Relaxed structures from a DFT study of these cases:
- a bilayer of α-In2Se3 (fourfold side up) on α-In2Se3 (fourfold side down) in AbBcA BaCcB stacking; sites lettered from the bottom, anions in capitals
- a bilayer of α-In2Se3 (fourfold side up) on α-In2Se3 (fourfold side down) midway between AbBcA BaCcB and AbBcA CbAaC stacking; sites lettered from the bottom, anions in capitals

They can include metastable forms, forms that only their symmetry keeps from distorting, and reference structures, such as a clean host or a free molecule. Many lattices were held, and may come from another functional.

A free-standing sheet (4 In and 6 Se atoms), relaxed in r2SCAN+rVV10:
10
Lattice="3.4881 -2.0138 0 3.4881 2.0138 0 0 0 31" pbc="T T F"
Se 0 0 7.21
In 2.325 0 8.454
Se 2.325 0 10.964
In 4.651 0 12.65
Se 0 0 13.964
Se 2.325 0 17.036
In 0 0 18.351
Se 4.651 0 20.035
In 4.651 0 22.546
Se 2.325 0 23.79

A free-standing sheet (4 In and 6 Se atoms), relaxed in r2SCAN+rVV10 with the layers' lateral shift held:
10
Lattice="3.4881 -2.0138 0 3.4881 2.0138 0 0 0 31" pbc="T T F"
Se 6.965 0 7.141
In 2.314 0 8.386
Se 2.329 0 10.895
In 4.659 0 12.581
Se 0.012 0 13.895
Se 3.5 0 17.105
In 1.17 0 18.419
Se 5.817 0 20.105
In 5.802 0 22.614
Se 3.477 0 23.859

A free-standing sheet (4 In and 6 Se atoms), relaxed in rev-vdW-DF2:
10
Lattice="3.5131 -2.0283 0 3.5131 2.0283 0 0 0 31" pbc="T T F"
Se 0 0 7.207
In 2.342 0 8.474
Se 2.342 0 11.014
In 4.684 0 12.696
Se 0 0 14.036
Se 2.342 0 16.963
In 0 0 18.306
Se 4.684 0 19.985
In 4.684 0 22.526
Se 2.342 0 23.793

A free-standing sheet (4 In and 6 Se atoms), relaxed in rev-vdW-DF2 with the layers' lateral shift held:
10
Lattice="3.5131 -2.0283 0 3.5131 2.0283 0 0 0 31" pbc="T T F"
Se 7.003 0 7.131
In 2.317 0 8.398
Se 2.351 0 10.938
In 4.702 0 12.62
Se 0.022 0 13.961
Se 3.535 0 17.039
In 1.189 0 18.38
Se 5.864 0 20.062
In 5.831 0 22.602
Se 3.49 0 23.869

A free-standing sheet (4 In and 6 Se atoms), relaxed in LDA:
10
Lattice="3.4482 -1.9908 0 3.4482 1.9908 0 0 0 31" pbc="T T F"
Se 0 0 7.391
In 2.299 0 8.637
Se 2.299 0 11.136
In 4.598 0 12.78
Se 0 0 14.103
Se 2.299 0 16.896
In 0 0 18.221
Se 4.598 0 19.863
In 4.598 0 22.364
Se 2.299 0 23.609

A free-standing sheet (4 In and 6 Se atoms), relaxed in LDA with the layers' lateral shift held:
10
Lattice="3.4482 -1.9908 0 3.4482 1.9908 0 0 0 31" pbc="T T F"
Se 6.866 0 7.313
In 2.267 0 8.559
Se 2.31 0 11.059
In 4.62 0 12.702
Se 0.027 0 14.026
Se 3.475 0 16.974
In 1.172 0 18.298
Se 5.759 0 19.941
In 5.715 0 22.441
Se 3.418 0 23.687
